Relaxed structures: In0.1875Ga0.8125Sb/In0.25Al0.75Sb on GaSb(001)

Each layer is strained to the substrate's lattice, and an alloy is one quasirandom cell.

A superlattice of the two layers (Al17Ga20In11Sb48), relaxed in r2SCAN:
96
Lattice="8.6394 0 0 0 8.6394 0 0 0 37.967" pbc="T T T"
Ga 4.352 0.005 0.774
In 8.618 0.006 0.813
Ga 4.345 4.316 0.817
Ga 8.611 4.317 0.827
Sb 2.179 4.316 2.325
Sb 2.276 0.004 2.384
Sb 6.372 0.002 2.446
Sb 6.459 4.318 2.386
Ga 2.224 2.175 3.893
Ga 6.424 2.175 3.935
Ga 2.224 6.465 3.886
Ga 6.424 6.465 3.932
Sb 0.014 2.157 5.331
Sb 0.014 6.483 5.328
Sb 4.313 2.171 5.537
Sb 4.312 6.469 5.534
Ga 4.317 -0.001 7.082
In 0.008 4.321 7.062
Ga 4.317 4.32 7.074
In 0.008 8.638 7.066
Sb 2.246 0 8.715
Sb 6.398 -0.001 8.708
Sb 2.262 4.32 8.695
Sb 6.383 4.32 8.688
Ga 2.212 2.172 10.225
Ga 6.429 2.172 10.226
Ga 2.213 6.467 10.225
Ga 6.43 6.467 10.226
Sb 0.004 2.241 11.679
Sb 0.004 6.398 11.678
Sb 4.317 2.149 11.823
Sb 4.317 6.49 11.823
In 0.011 -0.001 13.324
Ga 0.007 4.32 13.304
Ga 4.313 4.32 13.323
Ga 4.314 -0.001 13.372
Sb 6.472 4.32 14.831
Sb 2.169 4.321 14.865
Sb 2.238 8.638 14.989
Sb 6.405 8.638 14.955
Ga 6.45 2.197 16.408
Ga 6.45 6.442 16.411
Ga 2.192 2.197 16.457
Ga 2.192 6.443 16.463
Sb 8.617 2.243 17.907
Sb 8.615 6.395 17.914
Sb 4.346 2.187 18.013
Sb 4.348 6.452 18.02
Al 4.366 0.003 19.545
In 8.592 0.003 19.548
Al 8.594 4.315 19.549
Al 4.357 4.316 19.597
Sb 2.142 4.318 21.036
Sb 2.245 0.001 21.097
Sb 6.488 4.308 21.201
Sb 6.394 0.011 21.264
In 2.166 2.176 22.804
Al 6.469 2.174 22.812
In 2.166 6.462 22.8
Al 6.47 6.466 22.769
Sb 4.42 6.469 24.432
Sb 8.537 6.48 24.419
Sb 4.399 2.169 24.466
Sb 8.556 2.159 24.453
Al 4.355 4.333 25.986
Al 8.595 4.334 25.986
Al 4.357 8.624 25.983
Al 8.598 8.624 25.985
Sb 2.165 4.403 27.471
Sb 2.158 8.555 27.48
Sb 6.478 -0.001 27.591
Sb 6.465 4.32 27.582
In 2.175 2.165 29.138
Al 6.461 2.166 29.129
Al 2.175 6.473 29.129
Al 6.465 6.473 29.13
Sb 8.628 6.403 30.649
Sb 8.538 2.238 30.735
Sb 4.333 6.493 30.717
Sb 4.419 2.144 30.802
Al 4.362 4.34 32.286
Al 8.581 4.345 32.318
Al 4.374 8.617 32.341
In 8.583 8.616 32.343
Sb 2.166 4.324 33.746
Sb 6.453 4.343 33.941
Sb 2.244 8.638 33.881
Sb 6.393 8.623 34.076
In 2.188 2.209 35.547
Al 6.449 2.205 35.549
In 2.189 6.433 35.553
Al 6.449 6.439 35.587
Sb 8.555 2.257 37.148
Sb 4.403 2.183 37.234
Sb 8.564 6.385 37.165
Sb 4.395 6.458 37.251
